Relaxed surfaces of Ga3InN4 (Pmn21)

Miller indices refer to the conventional cell with roughly a = 6.5 Å, b = 5.7 Å, c = 5.3 Å. A slab's termination, or an adsorbate's site, needn't be the most stable one. Unless it was free, the lattice is the bulk crystal's, which may come from another functional.

A (010) slab (12 Ga, 4 In and 16 N atoms), relaxed in r2SCAN:
32
Lattice="5.3133 0 0 0 6.5456 0 0 0 23.8619" pbc="T T F"
N 3.13 0 7.19
In 5.184 0 7.315
N 3.373 3.273 7.384
Ga 5.173 3.273 7.622
Ga 2.686 1.636 8.082
Ga 2.686 4.91 8.082
N 0.735 1.716 8.209
N 0.735 4.83 8.209
N 3.373 1.528 9.98
N 3.373 5.018 9.98
Ga 5.311 1.621 10.072
Ga 5.311 4.925 10.072
N 0.72 0 10.851
Ga 2.676 0 10.914
N 0.51 3.273 11.016
In 2.682 3.273 10.963
N 3.167 0 12.846
In 0.025 0 12.899
Ga 0.019 3.273 12.948
N 3.376 3.273 13.011
Ga 2.654 1.652 13.789
Ga 2.654 4.893 13.789
N 0.717 1.745 13.882
N 0.717 4.8 13.882
N 3.392 1.557 15.652
N 3.392 4.989 15.652
Ga 0.029 1.637 15.78
Ga 0.029 4.909 15.78
Ga 2.516 0 16.24
N 0.717 0 16.478
In 2.528 3.273 16.547
N 0.473 3.273 16.672

A (010) slab (12 Ga, 4 In and 16 N atoms), relaxed in r2SCAN:
32
Lattice="5.3133 0 0 0 6.5456 0 0 0 23.9018" pbc="T T F"
N 3.383 1.539 7.207
N 3.383 5.007 7.207
Ga 5.162 1.611 7.507
Ga 5.162 4.934 7.507
N 0.743 0 8.002
Ga 2.694 0 8.024
In 2.675 3.273 8.085
N 0.534 3.273 8.201
N 3.152 0 10.027
In 0.001 0 10.109
N 3.363 3.273 10.207
Ga 5.3 3.273 10.168
Ga 2.674 1.634 10.997
Ga 2.674 4.911 10.997
N 0.721 1.744 11.071
N 0.721 4.801 11.071
N 3.378 1.528 12.831
N 3.378 5.017 12.831
Ga 0.017 1.638 12.905
Ga 0.017 4.907 12.905
N 0.706 0 13.695
Ga 2.643 0 13.734
In 2.658 3.273 13.793
N 0.496 3.273 13.875
N 3.19 0 15.7
In 0.019 0 15.817
Ga 0.038 3.273 15.878
N 3.4 3.273 15.9
Ga 2.506 1.661 16.395
Ga 2.506 4.884 16.395
N 0.727 1.734 16.694
N 0.727 4.812 16.694

A (100) slab (12 Ga, 4 In and 16 N atoms), relaxed in r2SCAN with the first 16 atoms held:
32
Lattice="5.3133 0 0 0 5.6638 0 0 0 25.9001" pbc="T T F"
Ga 5.307 1.003 10.443
N 3.354 1.101 10.443
In 2.66 4.736 10.443
N 0.488 4.761 10.443
N 0.703 1.949 11.974
Ga 2.651 1.907 12.083
Ga 5.308 3.756 12.075
N 3.36 3.715 12.184
In 0.003 0.928 13.716
N 3.145 0.903 13.716
N 0.697 4.563 13.716
Ga 2.65 4.661 13.716
N 3.36 3.715 15.247
Ga 2.651 1.907 15.348
Ga 5.308 3.756 15.356
N 0.703 1.949 15.457
In 5.225 0.821 7.236
N 3.156 0.912 7.193
N 0.719 4.569 7.189
Ga 2.522 4.84 7.407
N 3.375 3.7 8.668
Ga 2.652 1.907 8.767
Ga 0.008 3.753 8.774
N 0.704 1.95 8.882
Ga 0.019 0.989 17.044
N 3.379 1.096 16.986
N 0.509 4.763 16.993
In 2.673 4.759 17.048
Ga 2.56 2.124 18.394
Ga 5.189 3.566 18.39
N 0.743 1.934 18.551
N 3.399 3.728 18.763

A (110) slab (18 Ga, 6 In and 24 N atoms), relaxed in r2SCAN with the first 16 atoms held:
48
Lattice="5.3133 0 0 0 8.6558 0 0 0 26.4859" pbc="T T F"
Ga 2.651 4.964 11.453
N 0.703 4.908 11.556
Ga 5.307 3.131 11.842
N 3.354 3.195 11.917
N 0.697 7.935 12.393
Ga 2.65 8 12.467
N 3.36 6.223 12.754
Ga 5.308 6.167 12.857
Ga 2.651 2.482 13.6
N 0.703 2.592 13.56
In 0.003 0.607 13.927
N 3.145 0.591 13.908
N 0.488 5.59 14.684
In 2.66 5.574 14.665
N 3.36 3.589 15.033
Ga 5.308 3.699 14.993
N 0.726 1.228 7.214
Ga 2.534 1.088 7.438
N 3.385 8.107 7.644
Ga 5.199 8.345 7.775
N 0.709 4.236 8.146
Ga 0.02 2.519 8.445
N 3.379 2.537 8.395
Ga 2.502 4.212 8.431
Ga 2.655 7.402 9.274
N 0.714 7.536 9.286
In 0.005 5.549 9.598
N 3.165 5.539 9.629
N 0.479 1.882 10.389
In 2.656 1.853 10.401
Ga 5.31 0.005 10.731
N 3.357 8.525 10.743
Ga 2.654 0.015 15.738
N 0.7 8.614 15.837
Ga 5.295 6.838 16.107
N 3.345 6.909 16.201
N 0.704 3.004 16.689
Ga 2.658 3.077 16.778
Ga 5.301 1.249 17.142
N 3.352 1.291 17.058
N 0.712 6.285 17.902
Ga 2.671 6.162 17.969
N 3.135 4.317 18.147
In 5.202 4.341 18.124
In 2.542 0.5 18.887
N 0.477 0.71 18.937
Ga 5.149 7.609 18.987
N 3.378 7.308 19.346

A (120) slab (24 Ga, 8 In and 32 N atoms), relaxed in r2SCAN:
64
Lattice="5.3133 0 0 0 14.2638 0 0 0 24.1957" pbc="T T F"
N 3.392 1.143 7.245
Ga 5.201 1.34 7.44
N 0.741 2.973 7.4
Ga 2.556 2.767 7.572
N 3.39 6.722 7.733
Ga 5.188 6.934 8.016
N 0.508 8.695 8.048
In 2.58 8.601 8.059
N 3.138 12.336 8.405
In 5.205 12.403 8.517
N 0.729 0.083 8.611
Ga 2.683 14.192 8.566
N 3.374 3.853 8.928
Ga 0.011 3.801 8.964
N 0.718 5.601 9.104
Ga 2.667 5.643 9.131
Ga 0.009 9.422 9.771
N 3.372 9.47 9.855
Ga 2.671 11.293 9.942
N 0.724 11.197 10.041
N 3.367 0.636 10.337
Ga 0.004 0.759 10.363
In 2.68 2.644 10.598
N 0.5 2.662 10.588
In 0.015 6.379 11.013
N 3.157 6.357 10.953
Ga 2.667 8.258 11.242
N 0.718 8.385 11.263
N 3.377 12.092 11.595
Ga 0.007 11.999 11.682
N 0.717 13.828 11.735
Ga 2.676 13.878 11.829
Ga 0.02 3.39 12.367
N 3.374 3.439 12.461
Ga 2.664 5.268 12.514
N 0.72 5.176 12.601
N 3.375 8.883 12.932
Ga 0.011 9.01 12.953
N 0.5 10.911 13.243
In 2.672 10.888 13.183
N 3.157 0.341 13.608
In 0.023 0.36 13.598
Ga 2.661 2.245 13.832
N 0.711 2.368 13.859
N 3.381 6.071 14.155
Ga 0.014 5.975 14.254
N 0.715 7.798 14.341
Ga 2.665 7.846 14.425
Ga 0.01 11.625 15.065
N 3.375 11.666 15.092
Ga 2.668 13.466 15.231
N 0.718 13.414 15.268
N 3.385 2.921 15.585
Ga 0.026 3.076 15.629
In 2.548 4.865 15.679
N 0.481 4.931 15.791
N 3.165 8.573 16.147
In 5.237 8.667 16.137
Ga 2.531 10.334 16.18
N 0.733 10.545 16.463
Ga 5.213 0.237 16.624
N 3.398 0.03 16.796
Ga 2.545 1.664 16.756
N 0.736 1.86 16.951
